Relaxed surfaces of AlLi2Pd (F-43m)

Miller indices refer to the conventional cell with roughly a = 6.0 Å. A slab's termination, or an adsorbate's site, needn't be the most stable one. Unless it was free, the lattice is the bulk crystal's, which may come from another functional.

A (111) slab (4 Al, 8 Li and 4 Pd atoms), relaxed in r2SCAN with the first 6 atoms held:
16
Lattice="4.2891 0 0 -2.1445 3.7145 0 0 0 27.4126" pbc="T T F"
Pd 0 0 11.518
Al 0 2.476 12.393
Li 2.145 1.238 13.269
Li 0 0 14.144
Pd 0 2.476 15.02
Al 2.145 1.238 15.895
Li 0 2.476 7.056
Pd 2.145 1.238 8.267
Al 0 0 8.797
Li 0 2.476 9.753
Li 2.145 1.238 10.723
Li 0 0 16.615
Li 0 2.476 17.615
Pd 2.145 1.238 18.589
Al 0 0 19.149
Li 0 2.476 20.361

A (110) slab (7 Al, 14 Li and 7 Pd atoms), relaxed in r2SCAN:
28
Lattice="4.2891 0 0 0 6.0657 0 0 0 27.1473" pbc="T T F"
Li 0 2.901 6.958
Li 2.145 4.605 7.015
Al 0 0.12 7.265
Pd 2.145 1.399 7.388
Pd 0 4.528 9.191
Al 2.145 3.07 9.262
Li 0 1.6 9.368
Li 2.145 6.038 9.382
Pd 2.145 1.534 11.447
Li 0 3.065 11.428
Li 2.145 4.528 11.431
Al 0 6.046 11.417
Li 0 1.508 13.574
Al 2.145 3.044 13.574
Pd 0 4.546 13.574
Li 2.145 6.055 13.574
Pd 2.145 1.534 15.7
Li 0 3.065 15.719
Li 2.145 4.528 15.716
Al 0 6.046 15.73
Li 0 1.6 17.779
Li 2.145 6.038 17.766
Al 2.145 3.07 17.886
Pd 0 4.528 17.956
Pd 2.145 1.399 19.76
Al 0 0.12 19.882
Li 2.145 4.605 20.132
Li 0 2.901 20.19

A (331) slab (8 Al, 16 Li and 8 Pd atoms), relaxed in r2SCAN with the first 12 atoms held:
32
Lattice="4.2891 0 0 2.1445 9.3479 0 0 0 25.0646" pbc="T T F"
Al 4.289 6.888 10.619
Li 2.145 5.412 10.967
Li 4.289 3.936 11.315
Pd 2.145 2.46 11.663
Al 4.289 0.984 12.01
Li 4.289 8.856 12.358
Li 2.145 7.38 12.706
Pd 4.289 5.904 13.054
Al 2.145 4.428 13.402
Li 4.289 2.952 13.75
Li 2.145 1.476 14.098
Pd 0 0 14.446
Li 4.296 3.077 7.041
Pd 2.151 1.412 7.753
Al 4.296 0.157 7.923
Li 4.295 7.877 8.06
Li 2.151 6.226 8.335
Al 2.149 3.504 9.121
Pd 4.294 4.883 9.073
Li 4.293 2.072 9.62
Li 2.147 0.463 10.003
Pd 2.147 8.3 10.19
Al 4.291 7.931 14.824
Li 2.146 6.455 15.029
Li 4.291 4.833 15.411
Pd 2.146 3.362 15.93
Al 4.29 1.966 16.046
Li 2.146 0.593 16.797
Pd 4.29 6.664 17.016
Li 2.146 8.248 17.037
Al 2.145 5.428 17.386
Li 4.289 3.777 18.044

A (100) slab (5 Al, 10 Li and 5 Pd atoms), relaxed in r2SCAN with the first 8 atoms held:
20
Lattice="4.2891 0 0 0 4.2891 0 0 0 27.9278" pbc="T T F"
Al 0 0 11.689
Li 2.145 2.145 11.689
Li 2.145 0 13.206
Pd 0 2.145 13.206
Li 0 0 14.722
Al 2.145 2.145 14.722
Pd 2.145 0 16.239
Li 0 2.145 16.239
Li 2.145 0 6.721
Pd 0 2.145 7.367
Li 0 0 8.643
Al 2.145 2.145 8.641
Pd 2.145 0 10.2
Li 0 2.145 10.165
Li 2.145 2.145 17.708
Al 0 0 17.779
Li 2.145 0 19.2
Pd 0 2.145 19.325
Al 2.145 2.145 20.606
Li 0 0 21.052
